Relaxed structures from a DFT study of one Ta atom on free-standing monolayer 1H-TaS2 with two S vacancies, one in each face and as close as they can be

They can include metastable forms and reference structures, such as a clean host or a free molecule. Learned potentials proposed many of the starting structures, and made any amorphous part.

A slab (S30Ta17, net moment 2 μB), relaxed in rev-vdW-DF2:
47
Lattice="13.3021 0 0 -6.6511 11.52 0 0 0 17" pbc="T T F"
S 6.646 0.009 6.712
S 10.037 0.035 6.706
S 11.635 2.818 6.714
S 1.644 2.886 6.699
S 8.324 2.864 6.713
S -3.327 5.766 6.703
S 3.34 5.755 6.743
S 6.634 5.774 6.732
S 4.967 8.649 6.695
S -5.008 8.699 6.742
S -1.685 8.654 6.75
S -3.404 11.514 6.738
S 4.973 2.877 6.753
S -0.014 5.774 6.751
S 1.645 8.641 6.763
Ta 1.533 0.923 8.2
Ta 11.728 0.915 8.243
Ta 6.623 9.722 8.183
Ta 5.009 0.944 8.28
Ta 8.309 0.953 8.286
Ta -0.02 3.793 8.275
Ta 3.287 3.832 8.3
Ta 6.707 3.831 8.29
Ta 9.95 3.864 8.283
Ta -1.699 6.72 8.302
Ta 1.672 6.702 8.312
Ta 8.323 6.675 8.269
Ta 4.985 6.755 8.299
Ta -3.329 9.616 8.327
Ta -0.026 9.639 8.306
Ta 3.36 9.653 8.274
S 10.067 0.028 9.833
S 1.588 2.786 9.848
S 11.652 2.8 9.822
S 4.977 2.877 9.834
S -0.02 5.747 9.847
S 6.642 5.775 9.848
S 1.67 8.658 9.838
S 5.041 8.758 9.844
S 6.659 0.029 9.874
S 3.28 0.073 9.934
S 8.335 2.862 9.862
S 9.959 5.748 9.872
S 3.345 5.754 9.877
S 8.239 8.627 9.912
S -1.692 8.655 9.882
Ta -5.619 10.901 10.305

A slab (S30Ta17, net moment 2 μB), relaxed in rev-vdW-DF2:
47
Lattice="13.3021 0 0 -6.6511 11.52 0 0 0 17" pbc="T T F"
S -1.582 3.111 6.764
S 3.163 11.337 6.761
S 8.261 2.913 6.941
S -3.324 5.776 6.995
S -1.607 8.607 7.038
S -4.977 8.653 7.018
S -3.334 11.506 7.023
S -0.017 11.512 6.992
S 1.675 2.767 7.073
S 4.954 2.892 7.096
S 3.38 5.73 7.128
S 0.064 5.759 7.088
S 6.625 5.784 7.097
S 1.693 8.585 7.084
S 5.091 8.686 7.067
Ta 11.287 1.162 7.998
Ta 8.307 1.008 8.497
Ta 9.937 3.82 8.5
Ta 1.679 0.836 8.608
Ta 5.041 0.929 8.604
Ta 0.041 3.775 8.58
Ta 6.692 3.815 8.621
Ta -1.673 6.694 8.604
Ta 8.37 6.692 8.602
Ta -3.296 9.583 8.576
Ta 0.018 9.622 8.602
Ta 3.401 9.596 8.575
Ta 6.769 9.647 8.597
Ta 3.295 3.808 8.674
Ta 1.709 6.696 8.678
Ta 5.002 6.768 8.673
S 10.07 0.049 10.053
Ta 12.526 0.43 10.077
S 11.647 2.763 10.058
S 8.352 2.858 10.136
S 6.728 0.018 10.151
S 1.566 2.698 10.239
S 4.99 2.852 10.176
S 0.007 5.698 10.172
S 3.372 5.736 10.238
S 10 5.683 10.152
S 6.677 5.775 10.174
S -1.617 8.614 10.158
S -4.966 8.665 10.154
S 1.721 8.668 10.171
S 5.1 8.828 10.238
S -3.335 11.489 10.158

A slab (S30Ta17, net moment 2 μB), relaxed in rev-vdW-DF2:
47
Lattice="13.3021 0 0 -6.6511 11.52 0 0 0 17" pbc="T T F"
S 1.577 3.325 6.568
S 8.387 3.106 6.664
S -3.431 11.325 6.67
S -0.254 11.376 6.672
S 5.019 2.944 6.764
S -3.294 5.822 6.921
S 3.333 5.93 6.922
S 6.662 5.828 6.958
S -0.02 5.928 6.956
S -1.752 8.629 6.959
S 1.742 8.75 7.133
S 8.097 8.749 7.173
S 5.021 8.786 7.249
S 3.214 11.433 7.371
S 12.147 1.938 7.653
Ta 1.818 1.344 7.767
Ta 7.937 1.162 7.907
Ta 4.797 1.023 8.271
Ta 3.36 3.88 8.315
Ta 6.693 3.844 8.407
Ta 10.121 3.957 8.438
Ta -0.044 4.057 8.475
Ta -3.393 9.58 8.534
Ta -0.12 9.622 8.492
Ta -1.701 6.741 8.562
Ta 4.979 6.667 8.588
Ta 8.319 6.657 8.572
Ta 1.695 6.769 8.577
Ta 3.387 9.506 8.93
Ta 6.546 9.482 8.994
Ta 10.457 1.175 9.312
S 2.799 0.117 9.803
S 6.563 0.128 9.808
Ta 0.084 1.157 9.755
S 8.532 2.627 9.889
S 4.963 2.842 9.893
S 1.664 2.968 9.868
S 6.699 5.605 10.09
S 3.3 5.652 10.065
S 9.976 5.67 10.106
S 0.007 5.833 10.123
S -1.727 8.712 10.114
S 1.535 8.736 10.229
S 8.337 8.555 10.258
S -1.519 3.01 10.37
S 4.964 8.207 10.415
S 5.043 10.974 10.432

A slab (S30Ta17, net moment 2 μB), relaxed in rev-vdW-DF2:
47
Lattice="13.3021 0 0 -6.6511 11.52 0 0 0 17" pbc="T T F"
S 8.333 3.099 6.169
S -0.171 11.402 6.242
S -1.54 2.881 6.301
S 3.245 0.003 6.413
S 1.736 2.899 6.408
S 4.974 2.954 6.379
S -3.286 5.808 6.395
S -1.656 8.62 6.441
S 0.084 5.802 6.472
S 3.385 5.859 6.507
S 6.655 5.876 6.469
S -5.043 8.745 6.498
S 1.825 8.733 6.682
S 5.028 8.827 6.699
S 3.37 11.507 7.122
Ta 7.999 1.191 7.496
Ta 12.122 1.04 7.736
Ta 4.952 1.018 7.922
Ta 6.654 3.889 7.926
Ta 10.059 3.87 7.866
Ta 1.743 1.062 8.016
Ta 0.101 3.833 7.983
Ta 3.377 3.88 8.011
Ta -1.631 6.699 8.011
Ta 8.385 6.734 8.015
Ta -3.298 9.611 8.022
Ta -0.036 9.577 8.015
Ta 1.717 6.692 8.111
Ta 5.018 6.757 8.116
Ta 6.759 9.591 8.186
Ta 3.408 9.541 8.536
S 6.733 0.06 9.382
S 8.398 2.823 9.426
Ta 10.016 0.982 9.456
S 11.717 2.733 9.516
S 5.049 2.894 9.522
S 10.02 5.663 9.534
S 3.342 0.027 9.566
S 1.729 2.873 9.599
S 0.005 5.712 9.596
S 6.743 5.724 9.57
S -1.652 8.623 9.592
S 3.389 5.743 9.651
S -4.892 8.639 9.659
S 1.519 8.579 9.738
S 5.264 8.569 9.813
S 3.387 10.718 10.831

A slab (S30Ta17, net moment 2 μB), relaxed in rev-vdW-DF2:
47
Lattice="13.3021 0 0 -6.6511 11.52 0 0 0 17" pbc="T T F"
S 9.962 5.752 6.543
S 8.312 2.834 6.639
S 11.656 2.779 6.642
S 0.021 5.762 6.637
S 6.61 5.787 6.639
S -1.651 8.663 6.639
S 8.232 8.708 6.647
S 6.622 0.021 6.696
S 10.053 0.032 6.688
S 3.325 5.728 6.696
S 1.673 8.648 6.706
S 5.05 8.693 6.693
S 3.242 0.032 6.776
S 1.645 2.795 6.774
S 4.939 2.854 6.784
Ta 8.301 0.944 8.239
Ta 11.722 0.921 8.234
Ta -0.074 3.852 8.208
Ta 6.711 3.876 8.189
Ta 9.967 3.909 8.158
Ta -1.717 6.691 8.154
Ta 1.674 6.695 8.246
Ta 4.966 6.719 8.239
Ta 8.37 6.679 8.159
Ta -3.348 9.532 8.211
Ta -0.018 9.635 8.249
Ta 6.66 9.698 8.238
Ta 5.015 0.92 8.331
Ta 3.304 3.887 8.327
Ta 3.354 9.625 8.253
Ta 1.682 0.973 8.364
S 11.584 2.823 9.748
S 8.372 2.882 9.748
S 6.681 5.813 9.748
S 8.235 8.623 9.748
S 10.07 0.038 9.793
S -0.066 5.803 9.756
S 9.964 5.751 9.767
S -1.658 8.563 9.758
S 1.666 8.642 9.791
S 5.063 8.703 9.79
S 5.195 3.003 9.904
S 3.333 5.804 9.861
S 0.041 11.508 9.867
S 1.359 3.045 9.977
S -3.336 11.176 9.982
Ta 3.261 1.884 10.457

A slab (S30Ta17, net moment 2 μB), relaxed in rev-vdW-DF2:
47
Lattice="13.3021 0 0 -6.6511 11.52 0 0 0 17" pbc="T T F"
S 5.196 2.79 6.165
S 3.331 6.006 6.243
S -3.358 11.456 6.301
S 6.749 5.786 6.388
S 8.302 8.614 6.429
S 5.049 8.748 6.435
S 0.044 11.502 6.395
S 10.127 0.042 6.528
S 8.443 2.857 6.489
S -3.252 5.704 6.505
S -1.653 8.581 6.492
S 1.658 8.682 6.459
S -1.515 2.784 6.722
S 0.013 5.616 6.69
S 1.654 2.896 7.122
Ta 3.717 4.034 7.494
Ta 1.518 0.552 7.73
Ta 5 0.907 7.869
Ta 6.704 3.871 7.931
Ta 5.063 6.73 7.935
Ta 8.3 0.928 8.025
Ta 8.356 6.699 8.023
Ta 1.684 6.794 8.025
Ta -3.365 9.566 7.994
Ta -0.019 9.635 8.021
Ta 3.347 9.612 8.037
Ta 6.698 9.554 8.028
Ta 10.017 3.852 8.133
Ta -1.71 6.706 8.125
Ta 11.641 0.887 8.213
Ta -0.069 3.835 8.534
S 4.927 2.869 9.428
S 3.347 5.686 9.392
S 3.171 0.055 9.519
Ta 2.521 2.407 9.457
S 6.657 5.744 9.532
S 6.56 0.053 9.55
S 8.26 2.862 9.572
S 5.024 8.645 9.572
S 8.283 8.638 9.602
S -1.689 8.695 9.601
S 1.654 8.674 9.596
S 9.946 5.766 9.68
S 0.032 5.955 9.742
S 3.3 11.488 9.664
S 11.462 2.715 9.815
S 0.967 3.282 10.835

A slab (S30Ta17, net moment 2 μB), relaxed in rev-vdW-DF2:
47
Lattice="13.3021 0 0 -6.6511 11.52 0 0 0 17" pbc="T T F"
S -4.714 8.646 6.784
S 4.786 8.595 6.754
S 6.704 5.722 6.944
S 10.095 0.087 7.029
S -1.617 2.948 6.995
S 1.674 2.879 7.039
S -3.284 5.799 7.015
S 3.337 5.758 6.989
S 0.017 5.857 7.039
S 3.258 0.092 7.097
S 6.703 0.1 7.144
S 5.011 2.868 7.1
S 8.351 2.874 7.107
S -1.599 8.737 7.102
S 1.663 8.713 7.075
Ta 6.669 9.222 8.007
Ta 11.748 1.095 8.54
Ta 5.06 6.699 8.485
Ta 8.306 6.742 8.521
Ta 0.051 3.911 8.578
Ta 3.348 3.917 8.609
Ta 6.677 3.914 8.626
Ta 10.009 3.922 8.606
Ta 1.72 6.737 8.598
Ta -1.659 6.765 8.618
Ta -3.328 9.691 8.605
Ta 3.386 9.694 8.553
Ta 4.985 0.977 8.685
Ta 8.445 0.963 8.677
Ta 1.587 1.051 8.651
Ta 0.053 9.676 8.682
S 5.079 8.688 10.036
S -1.59 2.919 10.135
S 3.41 5.837 10.145
S 6.683 5.831 10.144
S 8.209 8.772 10.076
Ta 6.525 10.677 10.076
S 3.19 0.046 10.246
S 10.3 0.009 10.246
S 6.715 0.086 10.235
S 1.659 2.912 10.18
S 4.998 2.923 10.184
S 8.374 2.924 10.177
S 0.03 5.843 10.166
S -3.347 5.851 10.161
S -1.67 8.717 10.189
S 1.765 8.699 10.165

A slab (S30Ta17, net moment 2 μB), relaxed in rev-vdW-DF2:
47
Lattice="13.3021 0 0 -6.6511 11.52 0 0 0 17" pbc="T T F"
S 1.642 3.14 6.754
S -3.153 11.343 6.784
S 5.089 2.915 6.946
S 6.68 0.008 7.015
S 11.665 2.798 7.029
S 3.374 5.815 6.989
S 1.628 8.64 7.04
S 5.035 8.693 7.04
S 3.329 11.51 6.994
S 8.379 2.913 7.108
S 9.957 5.727 7.146
S -0.023 5.787 7.074
S 6.714 5.809 7.101
S -1.673 8.599 7.102
S 8.241 8.715 7.098
Ta 2.041 1.198 8.007
Ta 11.616 0.862 8.538
Ta 5.006 1.017 8.521
Ta 3.421 3.853 8.485
Ta 8.3 0.954 8.606
Ta -0.009 3.806 8.553
Ta 6.642 3.844 8.627
Ta 1.717 6.724 8.598
Ta 4.974 6.725 8.61
Ta -3.364 9.619 8.606
Ta 0.004 9.637 8.619
Ta 3.332 9.584 8.579
Ta 10.08 3.787 8.679
Ta -1.66 6.699 8.683
Ta 8.338 6.777 8.686
Ta 6.575 9.682 8.653
S 1.708 2.842 10.037
S 3.199 0.088 10.075
Ta 0.705 0.596 10.075
S 4.983 2.88 10.143
S 3.342 5.712 10.147
S 3.369 11.501 10.135
S 6.603 0.036 10.162
S -1.466 2.658 10.246
S 8.346 2.869 10.178
S 0.041 5.706 10.167
S 9.975 5.725 10.236
S 6.66 5.792 10.185
S 1.647 8.634 10.166
S -1.692 8.671 10.19
S 4.999 8.689 10.181
S -5.055 8.797 10.246

A slab (S30Ta17, net moment 2 μB), relaxed in rev-vdW-DF2:
47
Lattice="13.3021 0 0 -6.6511 11.52 0 0 0 17" pbc="T T F"
S 1.677 2.986 6.826
S -3.224 11.482 6.814
S 6.654 0.022 6.911
S 11.72 2.732 6.931
S 9.945 5.747 6.919
S 3.342 5.759 6.91
S 5.002 8.697 6.937
S -5.075 8.794 6.931
S 3.381 11.505 6.937
S 4.99 2.881 6.951
S 8.36 2.866 6.96
S -0.015 5.741 6.96
S 6.66 5.816 6.958
S -1.691 8.635 6.962
S 1.625 8.623 6.953
Ta 1.213 0.697 7.226
Ta 11.743 0.788 8.5
Ta 5.023 0.939 8.5
Ta 8.316 0.92 8.499
Ta 0.006 3.774 8.499
Ta 3.34 3.885 8.5
Ta 6.682 3.86 8.499
Ta 10.03 3.851 8.499
Ta -1.713 6.684 8.499
Ta 1.688 6.687 8.499
Ta 4.949 6.735 8.5
Ta 8.342 6.762 8.499
Ta -3.373 9.65 8.5
Ta -0.024 9.644 8.5
Ta 3.314 9.593 8.5
Ta 6.552 9.776 8.501
Ta 1.213 0.697 9.772
S 4.99 2.881 10.049
S 8.36 2.866 10.038
S -0.015 5.741 10.039
S 6.661 5.816 10.041
S -1.69 8.634 10.037
S 1.625 8.623 10.046
S 6.655 0.022 10.088
S 11.72 2.733 10.068
S 9.945 5.747 10.079
S 3.342 5.759 10.089
S 5.002 8.696 10.063
S -5.075 8.792 10.068
S 3.381 11.505 10.063
S 1.677 2.986 10.173
S -3.225 11.483 10.186

A slab (S30Ta17, net moment 2 μB), relaxed in rev-vdW-DF2:
47
Lattice="13.3021 0 0 -6.6511 11.52 0 0 0 17" pbc="T T F"
S -4.733 8.609 6.782
S 4.767 8.56 6.754
S 6.685 5.688 6.944
S 10.077 0.051 7.031
S 1.656 2.845 7.039
S -1.636 2.911 6.996
S 3.318 5.723 6.989
S -3.302 5.762 7.014
S -0.001 5.822 7.039
S 3.24 0.056 7.096
S 6.684 0.065 7.145
S 4.993 2.833 7.101
S 8.333 2.838 7.108
S -1.617 8.701 7.101
S 1.644 8.678 7.075
Ta 6.651 9.184 8.005
Ta 11.73 1.059 8.542
Ta 5.041 6.663 8.485
Ta 8.288 6.706 8.52
Ta 0.032 3.874 8.578
Ta 3.33 3.881 8.61
Ta 6.659 3.88 8.626
Ta 9.99 3.886 8.606
Ta -1.677 6.73 8.618
Ta 1.703 6.703 8.598
Ta -3.345 9.655 8.604
Ta 3.368 9.658 8.554
Ta 4.965 0.941 8.685
Ta 8.426 0.927 8.678
Ta 1.57 1.017 8.65
Ta 0.034 9.64 8.683
S 5.062 8.653 10.038
S -1.609 2.884 10.135
S 3.391 5.801 10.146
S 6.665 5.796 10.144
S 8.193 8.735 10.074
Ta 6.513 10.64 10.075
S 3.169 0.009 10.246
S 6.695 0.051 10.235
S 1.641 2.877 10.18
S 4.981 2.888 10.184
S 8.355 2.889 10.177
S 0.013 5.808 10.165
S 9.938 5.815 10.16
S -1.689 8.681 10.189
S 1.746 8.664 10.167
S 3.629 11.493 10.246

A slab (S30Ta17, net moment 2 μB), relaxed in rev-vdW-DF2:
47
Lattice="13.3021 0 0 -6.6511 11.52 0 0 0 17" pbc="T T F"
S 3.268 0.032 6.728
S 1.655 2.8 6.715
S -1.643 2.893 6.694
S 4.955 2.879 6.718
S 8.327 2.889 6.735
S 9.957 5.749 6.744
S 3.334 5.756 6.711
S -4.981 8.658 6.7
S 5.019 8.708 6.746
S -0.003 11.518 6.706
S 3.378 11.506 6.746
S 0.007 5.777 6.769
S 6.65 5.773 6.758
S -1.644 8.649 6.755
S 1.68 8.649 6.76
Ta 11.753 0.922 8.182
Ta 6.683 9.732 8.208
Ta 1.569 0.897 8.259
Ta 5.021 0.975 8.29
Ta 8.264 0.975 8.269
Ta 0.031 3.788 8.279
Ta 6.609 3.793 8.292
Ta 10.012 3.817 8.297
Ta 3.307 3.854 8.295
Ta -1.695 6.724 8.312
Ta 1.718 6.713 8.311
Ta 4.954 6.709 8.281
Ta 8.328 6.758 8.301
Ta -3.362 9.633 8.282
Ta 0.022 9.637 8.306
Ta 3.344 9.593 8.334
S 3.25 0.023 9.826
S -1.591 2.777 9.845
S 1.638 2.786 9.84
S 8.327 2.884 9.845
S 0.005 5.747 9.839
S 6.65 5.77 9.831
S -1.662 8.663 9.849
S 6.65 0.021 9.877
S 9.997 0.075 9.914
S 4.952 2.873 9.868
S 3.347 5.741 9.886
S 9.955 5.742 9.876
S 5.071 8.646 9.944
S -5.037 8.744 9.854
S 1.685 8.654 9.883
Ta 5.596 10.944 10.306

A slab (S30Ta17, net moment 2 μB), relaxed in rev-vdW-DF2:
47
Lattice="13.3021 0 0 -6.6511 11.52 0 0 0 17" pbc="T T F"
S 1.609 3.135 6.754
S -3.185 11.339 6.784
S 5.056 2.911 6.947
S 6.647 0.003 7.015
S 11.631 2.794 7.029
S 3.341 5.81 6.989
S 1.595 8.635 7.04
S 5.003 8.688 7.041
S 3.298 11.505 6.995
S 8.346 2.908 7.109
S 9.924 5.723 7.146
S -0.056 5.782 7.075
S 6.682 5.805 7.101
S -1.706 8.594 7.103
S 8.208 8.71 7.098
Ta 2.007 1.192 8.007
Ta 11.585 0.857 8.54
Ta 4.973 1.011 8.521
Ta 3.387 3.848 8.485
Ta 8.268 0.949 8.606
Ta -0.043 3.8 8.553
Ta 6.608 3.84 8.627
Ta 1.684 6.719 8.598
Ta 4.941 6.719 8.61
Ta -3.398 9.615 8.605
Ta -0.028 9.633 8.619
Ta 3.298 9.579 8.579
Ta 10.047 3.784 8.679
Ta -1.694 6.694 8.684
Ta 8.306 6.772 8.686
Ta 6.542 9.679 8.652
S 1.675 2.836 10.037
S 3.165 0.083 10.076
Ta 0.673 0.59 10.076
S 4.95 2.875 10.143
S 3.309 5.707 10.147
S 3.337 11.496 10.135
S 6.57 0.032 10.162
S -1.501 2.655 10.246
S 8.313 2.864 10.178
S 0.008 5.701 10.166
S 9.942 5.72 10.237
S 6.627 5.788 10.185
S 1.614 8.63 10.166
S -1.725 8.666 10.19
S 4.967 8.684 10.18
S 8.214 8.793 10.246

A slab (S30Ta17, net moment 2 μB), relaxed in rev-vdW-DF2:
47
Lattice="13.3021 0 0 -6.6511 11.52 0 0 0 17" pbc="T T F"
S 5.18 2.746 6.619
S 3.322 6.101 6.64
S -4.596 8.577 6.604
S 4.899 8.866 6.673
S 6.719 5.761 6.767
S 8.393 2.888 6.928
S -3.189 5.735 6.917
S -1.522 8.628 6.945
S 1.698 8.765 6.932
S 0.068 11.501 6.896
S 10.197 0.168 7.139
S 0.046 5.681 7.107
S -1.54 2.836 7.206
S 1.661 3.067 7.366
S 2.324 0.107 7.659
Ta 3.72 4.112 7.848
Ta 6.89 9.342 7.851
Ta 8.352 6.738 8.335
Ta 5.132 6.88 8.265
Ta 5.063 0.827 8.415
Ta 6.651 3.836 8.384
Ta 8.287 1.038 8.542
Ta 1.727 6.852 8.466
Ta -3.111 9.579 8.491
Ta 0.047 9.655 8.544
Ta 3.346 9.701 8.506
Ta 9.957 3.913 8.565
Ta -1.631 6.73 8.563
Ta 11.585 1.166 8.947
Ta -0.113 3.891 8.907
Ta 2.493 1.954 9.306
S 4.711 2.889 9.848
S 3.465 5.792 9.776
S 5.27 8.949 9.817
Ta -5.573 10.976 9.787
S 6.64 5.831 9.882
S -4.93 8.665 9.906
S 6.621 0.091 10.081
S 8.183 2.959 10.067
S -3.392 5.876 10.056
S -1.589 8.646 10.123
S 1.761 8.698 10.091
S 9.928 0.048 10.233
S 0.151 5.864 10.214
S 0.337 1.726 10.37
S 11.286 3.162 10.396
S -3.187 11.416 10.359

A slab (S30Ta17, net moment 2 μB), relaxed in rev-vdW-DF2:
47
Lattice="13.3021 0 0 -6.6511 11.52 0 0 0 17" pbc="T T F"
S 1.752 3.006 6.81
S 9.981 0.044 6.934
S -1.624 2.982 6.935
S -4.738 8.649 6.882
S 4.963 8.653 6.866
S 6.698 0.03 7.028
S 5.069 2.879 7.009
S 8.354 2.941 6.984
S -3.247 5.813 7.03
S 0.071 5.798 6.97
S 3.417 5.765 7.022
S 6.746 5.799 7.003
S -1.579 8.731 6.995
S 1.72 8.661 6.993
S 0.073 0.156 7.649
Ta 2.316 1.037 8.085
Ta 6.809 9.388 8.267
Ta 11.42 1.165 8.542
Ta 0.075 3.866 8.487
Ta 5.087 6.76 8.542
Ta 3.396 9.636 8.509
Ta 5.12 1.017 8.618
Ta 8.384 1.051 8.571
Ta 3.412 3.818 8.565
Ta 6.731 3.895 8.588
Ta 9.983 3.866 8.565
Ta 1.716 6.738 8.555
Ta -1.557 6.767 8.563
Ta 8.386 6.774 8.573
Ta 0.093 9.625 8.591
Ta -3.146 9.675 8.567
S 1.628 2.545 9.948
S 5.128 8.776 10.029
Ta -5.542 11.325 10.009
S -1.571 2.941 10.133
S 0.088 5.721 10.112
S -3.243 5.833 10.12
S 3.407 5.771 10.099
S 6.728 5.833 10.135
S 1.785 8.659 10.117
S 3.417 11.518 10.15
S 3.474 0.02 10.19
S 6.771 0.025 10.163
S 5.069 2.935 10.164
S 8.371 2.935 10.161
S -1.598 8.68 10.155
S -4.935 8.868 10.169

A slab (S30Ta17, net moment 2 μB), relaxed in rev-vdW-DF2:
47
Lattice="13.3021 0 0 -6.6511 11.52 0 0 0 17" pbc="T T F"
S -4.336 9.134 6.163
S 3.216 0.322 7.191
S 6.626 0.102 7.315
S 1.607 3.001 7.34
S -1.553 8.598 7.251
S 9.947 0.111 7.388
S 11.582 2.929 7.414
S 4.96 3.015 7.422
S -0.003 5.83 7.394
S 3.379 5.896 7.443
S 1.682 8.719 7.389
S 8.263 2.964 7.464
Ta 7.44 8.208 7.541
S 5.082 8.831 7.472
S 6.639 5.897 7.577
S 9.854 5.878 7.605
Ta -3.33 9.748 8.463
Ta 1.554 1.083 8.805
Ta 4.942 0.999 8.868
Ta 11.549 1.029 8.95
Ta -0.03 9.721 8.871
Ta 8.228 1.01 8.968
Ta -0.045 3.904 8.955
Ta 3.274 3.954 8.968
Ta -1.635 6.74 8.969
Ta 1.667 6.814 8.973
Ta 3.279 9.734 8.994
Ta 6.612 3.853 9.062
Ta 9.918 3.867 9.052
Ta 4.897 6.82 9.126
Ta 6.339 10.014 9.262
Ta 8.247 6.361 9.522
S -5.005 8.719 9.875
S 3.132 0.002 10.285
S -1.833 8.78 10.307
S 6.529 0.043 10.492
S 1.59 2.823 10.475
S 4.867 2.865 10.508
S 0.005 5.823 10.537
S 1.569 8.746 10.503
S 9.927 0.104 10.555
S -1.643 2.848 10.553
S 8.26 2.865 10.597
S 3.245 5.817 10.598
S 4.912 8.786 10.685
S -3.147 5.718 10.759
S 6.425 5.702 10.837
